Relaxed crystal structures

BS2 (P21/c), relaxed in r2SCAN+rVV10:
{"group": "P2_1/c", "cell": {"a": 6.797, "b": 10.538, "c": 7.677, "beta": 117.66}, "sites": [["B", "4e", 0.0198, 0.1343, 0.2516], ["B", "4e", 0.1731, 0.6335, 0.7655], ["S", "4e", 0.0829, 0.1979, 0.759], ["S", "4e", 0.2453, 0.5856, 0.2751], ["S", "4e", 0.2449, 0.0328, 0.2728], ["S", "4e", 0.3889, 0.7393, 0.7843]]}

BaBS3 (P1), relaxed in r2SCAN+rVV10:
{"group": "P1", "cell": {"a": 4.378, "b": 6.619, "c": 9.379, "alpha": 70.49, "beta": 78.35, "gamma": 89.62}, "sites": [["Ba", "1a", 0, 0, 0], ["Ba", "1a", 0.2075, 0.682, 0.5656], ["B", "1a", 0.2787, 0.3275, 0.2321], ["B", "1a", 0.5493, 0.5924, 0.8779], ["S", "1a", 0.3868, 0.5877, 0.0755], ["S", "1a", 0.4195, 0.0747, 0.2376], ["S", "1a", 0.5921, 0.3679, 0.8099], ["S", "1a", 0.6363, 0.869, 0.7511], ["S", "1a", 0.8135, 0.6381, 0.3423], ["S", "1a", 0.9912, 0.336, 0.3993]]}

BaBS3 (P21/c), relaxed in r2SCAN+rVV10:
{"group": "P2_1/n", "cell": {"a": 4.724, "b": 7.153, "c": 16.305, "beta": 91.09}, "sites": [["Ba", "4e", 0.5052, 0.264, 0.8519], ["B", "4e", -0.0029, 0.2005, 0.1135], ["S", "4e", 0.0041, 0.1479, 1.0023], ["S", "4e", 0.9958, 0.016, 0.1876], ["S", "4e", -0.0064, 0.4443, 0.1351]]}

TlBS2 (R-3m), relaxed in r2SCAN+rVV10:
{"group": "R-3m", "cell": {"a": 9.9, "c": 17.392}, "sites": [["Tl", "18h", 0.1308, 0.8692, 0.0912], ["B", "18h", 0.1028, 0.8972, 0.2943], ["S", "18h", 0.107, 0.893, 0.7407], ["S", "18h", 0.1235, 0.8765, 0.4064]]}

LiBS2 (I-42d), relaxed in r2SCAN+rVV10:
{"group": "I-42d", "cell": {"a": 5.354, "c": 8.159}, "sites": [["Li", "4a", 0, 0, 0], ["B", "4b", 0, 0, 0.5], ["S", "8d", 0.3213, 0.25, 0.125]]}

Sr3B2S6 (C2/c), relaxed in r2SCAN+rVV10:
{"group": "C2/c", "cell": {"a": 10.171, "b": 6.612, "c": 15.395, "beta": 102.33}, "sites": [["Sr", "4e", 0, 0.0222, 0.25], ["Sr", "8f", 0.1627, 0.4843, 0.5869], ["B", "8f", 0.1384, 0.3935, 0.8651], ["S", "8f", 0.0742, 0.1987, 0.9304], ["S", "8f", 0.1109, 0.3436, 0.3923], ["S", "8f", 0.2218, 0.304, 0.7795]]}

BaB2S4 (Cc), relaxed in r2SCAN+rVV10:
{"group": "Cc", "cell": {"a": 6.648, "b": 15.721, "c": 6.037, "beta": 111.53}, "sites": [["Ba", "4a", 0, 0.1539, 0], ["B", "4a", 0.0765, 0.4803, 0.9114], ["B", "4a", 0.3124, 0.1337, 0.594], ["S", "4a", 0.116, 0.2162, 0.5392], ["S", "4a", 0.2562, 0.4851, 0.7272], ["S", "4a", 0.3138, 0.048, 0.7948], ["S", "4a", 0.4857, 0.1368, 0.4192]]}
